Relaxed structures from a DFT study of CH3O adsorbed on Ni/Si-terminated NiSi(010) (axes b < a < c)

They can include metastable forms and reference structures, such as a clean host or a free molecule. Learned potentials proposed many of the starting structures, and made any amorphous part.

A slab (CH3Ni40OSi40), relaxed in rev-vdW-DF2 with the first 32 atoms held:
85
Lattice="11.2008 0 0 -5.6004 10.3126 0 0 0 22.5" pbc="T T F"
Ni 1.742 0.04 6
Ni 7.342 0.04 6
Si -0.473 0.931 6
Si 5.128 0.931 6
Ni 1.058 2.618 6
Ni 6.659 2.618 6
Si 3.273 3.509 6
Si 8.873 3.509 6
Ni 1.742 5.196 6
Ni 7.343 5.196 6
Si -0.473 6.087 6
Si 5.128 6.087 6
Ni 1.058 7.774 6
Ni 6.659 7.774 6
Si -2.328 8.666 6
Si 3.273 8.666 6
Si 2.328 1.647 7.682
Si 7.928 1.647 7.682
Ni -1.058 2.538 7.682
Ni 4.542 2.538 7.682
Si 0.473 4.225 7.682
Si 6.073 4.225 7.682
Ni -1.742 5.117 7.682
Ni 3.858 5.117 7.682
Si -3.273 6.803 7.682
Si 2.328 6.803 7.682
Ni -1.058 7.695 7.682
Ni 4.542 7.695 7.682
Si 0.473 9.382 7.682
Si 6.073 9.382 7.682
Ni -1.742 10.273 7.682
Ni 3.858 10.273 7.682
Ni 1.761 0.043 9.342
Ni 7.34 0.051 9.349
Si -0.451 0.941 9.338
Si 5.136 0.934 9.342
Ni 6.656 2.628 9.349
Si 3.251 3.512 9.344
Si 5.161 6.096 9.329
Si 3.262 8.684 9.333
Ni 1.051 2.636 9.359
Si 8.87 3.522 9.355
Ni 1.725 5.207 9.395
Ni 7.353 5.206 9.363
Si -0.487 6.108 9.371
Ni 1.046 7.786 9.367
Ni 6.677 7.788 9.356
Si -2.311 8.65 9.38
Si 2.331 1.632 11.032
Si 7.924 1.629 11.032
Ni -1.084 2.538 11.027
Ni 4.519 2.526 11.005
Si 6.042 4.212 11.024
Ni 3.886 5.125 10.978
Si 2.398 6.84 10.999
Ni 4.557 7.718 10.97
Si 0.448 9.376 11.035
Si 6.079 9.404 11.022
Ni -1.734 10.273 11.018
Ni 3.887 10.29 10.996
Si 0.43 4.219 11.063
Ni -1.724 5.13 11.065
Si -3.279 6.799 11.07
Ni -1.087 7.68 11.146
Ni 1.789 5.255 12.475
Ni 1.157 7.84 12.539
Ni 7.352 0.05 12.563
Ni 1.718 0.092 12.599
Ni 6.617 2.626 12.562
Ni 1.068 2.651 12.57
Si 3.199 3.496 12.636
Si 8.714 3.477 12.604
Ni 7.282 5.22 12.567
Si 5.167 6.087 12.644
Ni 6.62 7.835 12.581
Si -0.415 0.919 12.673
Si 5.197 0.878 12.672
Si -0.333 6.125 12.745
Si -2.446 8.683 12.693
Si 3.289 8.667 12.68
O -1.024 6.038 14.254
H -1.173 4.171 15.165
H 0.438 4.952 15.296
C -0.649 5.136 15.294
H -0.951 5.582 16.25

A slab (CH3Ni40OSi40), relaxed in rev-vdW-DF2 with the first 32 atoms held:
85
Lattice="11.2008 0 0 -5.6004 10.3126 0 0 0 22.5" pbc="T T F"
Ni 1.742 0.04 6
Ni 7.342 0.04 6
Si -0.473 0.931 6
Si 5.128 0.931 6
Ni 1.058 2.618 6
Ni 6.659 2.618 6
Si 3.273 3.509 6
Si 8.873 3.509 6
Ni 1.742 5.196 6
Ni 7.343 5.196 6
Si -0.473 6.087 6
Si 5.128 6.087 6
Ni 1.058 7.774 6
Ni 6.659 7.774 6
Si -2.328 8.666 6
Si 3.273 8.666 6
Si 2.328 1.647 7.682
Si 7.928 1.647 7.682
Ni -1.058 2.538 7.682
Ni 4.542 2.538 7.682
Si 0.473 4.225 7.682
Si 6.073 4.225 7.682
Ni -1.742 5.117 7.682
Ni 3.858 5.117 7.682
Si -3.273 6.803 7.682
Si 2.328 6.803 7.682
Ni -1.058 7.695 7.682
Ni 4.542 7.695 7.682
Si 0.473 9.382 7.682
Si 6.073 9.382 7.682
Ni -1.742 10.273 7.682
Ni 3.858 10.273 7.682
Ni 1.757 0.044 9.342
Ni 7.342 0.051 9.349
Si -0.458 0.939 9.345
Si 5.138 0.935 9.341
Si 3.252 3.513 9.344
Si 5.16 6.097 9.331
Si 3.265 8.686 9.337
Ni 1.05 2.634 9.358
Ni 6.658 2.628 9.353
Si 8.869 3.517 9.355
Ni 1.728 5.206 9.391
Ni 7.355 5.205 9.363
Si -0.482 6.104 9.365
Ni 1.047 7.786 9.367
Ni 6.675 7.789 9.358
Si -2.316 8.654 9.374
Si 2.331 1.636 11.032
Si 7.922 1.62 11.039
Ni -1.083 2.536 11.032
Ni 4.521 2.53 11.006
Si 6.045 4.216 11.027
Ni 3.887 5.126 10.979
Si 2.39 6.834 11.002
Ni 4.553 7.72 10.979
Si 0.446 9.377 11.033
Si 6.082 9.401 11.028
Ni -1.735 10.278 11.01
Ni 3.888 10.285 11.018
Si 0.434 4.216 11.06
Ni -1.726 5.127 11.055
Si -3.272 6.801 11.067
Ni -1.086 7.683 11.12
Ni 1.786 5.255 12.484
Ni 1.115 7.815 12.537
Ni 7.337 0.043 12.571
Ni 1.73 0.091 12.598
Ni 6.62 2.627 12.566
Ni 1.074 2.655 12.575
Si 3.203 3.502 12.639
Si 8.723 3.485 12.609
Ni 7.286 5.226 12.568
Si 5.17 6.094 12.645
Ni 6.637 7.834 12.58
Si -0.4 0.924 12.674
Si 5.187 0.881 12.673
Si -0.369 6.077 12.73
Si 3.248 8.646 12.675
Si -2.422 8.685 12.696
O -1.113 5.782 14.194
C -0.507 6.131 15.447
H 0.494 5.679 15.542
H -0.42 7.226 15.546
H -1.159 5.747 16.243

A slab (CH3Ni40OSi40), relaxed in rev-vdW-DF2 with the first 32 atoms held:
85
Lattice="11.2008 0 0 -5.6004 10.3126 0 0 0 22.5" pbc="T T F"
Ni 1.742 0.04 6
Ni 7.342 0.04 6
Si -0.473 0.931 6
Si 5.128 0.931 6
Ni 1.058 2.618 6
Ni 6.659 2.618 6
Si 3.273 3.509 6
Si 8.873 3.509 6
Ni 1.742 5.196 6
Ni 7.343 5.196 6
Si -0.473 6.087 6
Si 5.128 6.087 6
Ni 1.058 7.774 6
Ni 6.659 7.774 6
Si -2.328 8.666 6
Si 3.273 8.666 6
Si 2.328 1.647 7.682
Si 7.928 1.647 7.682
Ni -1.058 2.538 7.682
Ni 4.542 2.538 7.682
Si 0.473 4.225 7.682
Si 6.073 4.225 7.682
Ni -1.742 5.117 7.682
Ni 3.858 5.117 7.682
Si -3.273 6.803 7.682
Si 2.328 6.803 7.682
Ni -1.058 7.695 7.682
Ni 4.542 7.695 7.682
Si 0.473 9.382 7.682
Si 6.073 9.382 7.682
Ni -1.742 10.273 7.682
Ni 3.858 10.273 7.682
Si 5.166 0.939 9.327
Si 3.258 3.529 9.33
Ni 1.739 5.207 9.348
Ni 7.362 5.199 9.34
Si -0.461 6.09 9.339
Si 5.147 6.097 9.338
Ni 1.057 7.785 9.348
Si -2.35 8.669 9.341
Ni 1.725 0.051 9.392
Ni 7.356 0.051 9.362
Si -0.495 0.949 9.38
Ni 1.042 2.628 9.367
Ni 6.681 2.632 9.361
Si 8.893 3.492 9.383
Ni 6.65 7.792 9.355
Si 3.27 8.685 9.357
Si 2.397 1.683 10.995
Ni 4.555 2.564 10.963
Si 0.448 4.218 11.037
Si 6.074 4.254 11.018
Ni -1.734 5.122 11.012
Ni 3.884 5.133 11.001
Si -3.269 6.791 11.027
Si 2.32 6.782 11.031
Ni -1.078 7.683 10.999
Ni 4.517 7.695 11.021
Si 0.447 9.369 11.024
Ni -1.71 10.28 10.97
Si 7.925 1.636 11.077
Si 6.034 9.374 11.059
Ni 3.878 10.286 11.092
Ni -1.086 2.521 11.156
Ni 1.804 0.092 12.463
Ni 1.145 2.67 12.539
Ni 7.28 0.059 12.578
Si 5.164 0.933 12.636
Ni 6.617 2.685 12.566
Ni 1.748 5.204 12.565
Ni 7.31 5.259 12.596
Ni 1.019 7.781 12.564
Ni 6.672 7.807 12.567
Si -2.393 8.644 12.635
Si 3.122 8.626 12.609
Si 3.277 3.502 12.674
Si 8.757 3.552 12.68
Si -0.407 6.035 12.674
Si 5.176 6.085 12.676
Si -0.321 0.927 12.768
O 10.42 0.645 14.336
H 8.343 0.584 14.561
C 9.256 0.995 15.053
H 9.14 2.092 15.117
H 9.331 0.569 16.063

A slab (CH3Ni40OSi40), relaxed in rev-vdW-DF2 with the first 32 atoms held:
85
Lattice="11.2008 0 0 -5.6004 10.3126 0 0 0 22.5" pbc="T T F"
Ni 1.742 0.04 6
Ni 7.342 0.04 6
Si -0.473 0.931 6
Si 5.128 0.931 6
Ni 1.058 2.618 6
Ni 6.659 2.618 6
Si 3.273 3.509 6
Si 8.873 3.509 6
Ni 1.742 5.196 6
Ni 7.343 5.196 6
Si -0.473 6.087 6
Si 5.128 6.087 6
Ni 1.058 7.774 6
Ni 6.659 7.774 6
Si -2.328 8.666 6
Si 3.273 8.666 6
Si 2.328 1.647 7.682
Si 7.928 1.647 7.682
Ni -1.058 2.538 7.682
Ni 4.542 2.538 7.682
Si 0.473 4.225 7.682
Si 6.073 4.225 7.682
Ni -1.742 5.117 7.682
Ni 3.858 5.117 7.682
Si -3.273 6.803 7.682
Si 2.328 6.803 7.682
Ni -1.058 7.695 7.682
Ni 4.542 7.695 7.682
Si 0.473 9.382 7.682
Si 6.073 9.382 7.682
Ni -1.742 10.273 7.682
Ni 3.858 10.273 7.682
Si -0.44 0.941 9.331
Si 8.865 3.53 9.337
Ni 1.757 5.201 9.342
Ni 7.342 5.207 9.349
Si -0.458 6.096 9.345
Si 5.138 6.092 9.341
Si 3.252 8.669 9.344
Ni 1.755 0.049 9.363
Ni 7.328 0.05 9.391
Si 5.118 0.948 9.365
Ni 1.074 2.633 9.358
Ni 6.647 2.63 9.367
Si 3.285 3.497 9.374
Ni 1.05 7.79 9.358
Ni 6.658 7.785 9.353
Si -2.332 8.673 9.355
Si 7.99 1.678 11.002
Ni -1.047 2.563 10.979
Si 0.482 4.244 11.028
Si 6.046 4.221 11.033
Ni -1.712 5.129 11.018
Ni 3.865 5.122 11.009
Si -3.278 6.777 11.039
Si 2.331 6.792 11.032
Ni -1.083 7.692 11.032
Ni 4.521 7.687 11.006
Si 6.045 9.372 11.027
Ni 3.887 10.283 10.979
Si 2.329 1.645 11.067
Ni 4.514 2.527 11.12
Si 0.434 9.372 11.06
Ni -1.726 10.283 11.056
Ni 7.386 0.099 12.484
Ni 6.715 2.659 12.537
Ni 1.687 0.069 12.568
Si -0.43 0.938 12.645
Ni 1.038 2.678 12.58
Ni 1.731 5.248 12.598
Ni 7.337 5.199 12.57
Ni 1.075 7.811 12.575
Ni 6.62 7.783 12.565
Si -2.478 8.64 12.609
Si 3.203 8.658 12.639
Si 5.231 0.922 12.73
Si 3.18 3.529 12.697
Si 8.848 3.49 12.676
Si 5.187 6.037 12.673
Si -0.4 6.08 12.674
O 4.488 0.626 14.195
C 5.078 1.001 15.447
H 6.116 0.637 15.522
H 5.071 2.098 15.565
H 4.473 0.548 16.243

A slab (CH3Ni40OSi40), relaxed in rev-vdW-DF2 with the first 32 atoms held:
85
Lattice="11.2008 0 0 -5.6004 10.3126 0 0 0 22.5" pbc="T T F"
Ni 1.742 0.04 6
Ni 7.342 0.04 6
Si -0.473 0.931 6
Si 5.128 0.931 6
Ni 1.058 2.618 6
Ni 6.659 2.618 6
Si 3.273 3.509 6
Si 8.873 3.509 6
Ni 1.742 5.196 6
Ni 7.343 5.196 6
Si -0.473 6.087 6
Si 5.128 6.087 6
Ni 1.058 7.774 6
Ni 6.659 7.774 6
Si -2.328 8.666 6
Si 3.273 8.666 6
Si 2.328 1.647 7.682
Si 7.928 1.647 7.682
Ni -1.058 2.538 7.682
Ni 4.542 2.538 7.682
Si 0.473 4.225 7.682
Si 6.073 4.225 7.682
Ni -1.742 5.117 7.682
Ni 3.858 5.117 7.682
Si -3.273 6.803 7.682
Si 2.328 6.803 7.682
Ni -1.058 7.695 7.682
Ni 4.542 7.695 7.682
Si 0.473 9.382 7.682
Si 6.073 9.382 7.682
Ni -1.742 10.273 7.682
Ni 3.858 10.273 7.682
Ni 1.758 0.045 9.348
Si 3.262 3.502 9.347
Ni 7.347 5.202 9.348
Si -0.453 6.121 9.327
Si 5.155 6.1 9.329
Ni 6.67 7.799 9.346
Si 3.257 8.694 9.331
Ni 7.337 0.049 9.361
Si 5.134 0.919 9.362
Si -0.476 0.951 9.366
Ni 1.058 2.623 9.365
Ni 6.66 2.62 9.381
Si 8.861 3.49 9.354
Ni 1.74 5.203 9.371
Ni 1.049 7.798 9.367
Si -2.301 8.67 9.386
Ni -1.741 5.145 10.934
Si 2.358 1.615 11.035
Ni 4.551 2.523 11.024
Si 0.448 4.204 11.025
Si 6.021 4.237 11.015
Ni 3.866 5.122 10.963
Si -3.282 6.813 11.035
Si 2.366 6.832 11.01
Ni 4.532 7.727 10.957
Si 6.067 9.403 11.02
Ni 3.879 10.28 11.042
Si 7.926 1.617 11.064
Ni -1.107 2.559 11.099
Ni -1.094 7.678 11.136
Si 0.483 9.35 11.083
Ni -1.697 10.264 11.079
Ni 1.085 2.639 12.547
Ni 1.8 5.218 12.496
Ni 7.206 5.293 12.54
Ni 7.372 0.043 12.612
Ni 1.72 0.076 12.594
Ni 6.72 2.717 12.593
Ni 1.08 7.744 12.604
Ni 6.604 7.819 12.558
Si -0.395 0.924 12.677
Si 5.273 0.951 12.681
Si 3.216 3.47 12.655
Si 8.838 3.726 12.669
Si -0.362 5.953 12.655
Si 5.064 6.132 12.671
Si -2.466 8.649 12.709
Si 3.224 8.587 12.694
O -1.306 4.926 13.845
H 0.101 3.87 14.992
C -0.755 4.548 15.138
H -1.554 4.045 15.699
H -0.434 5.458 15.661
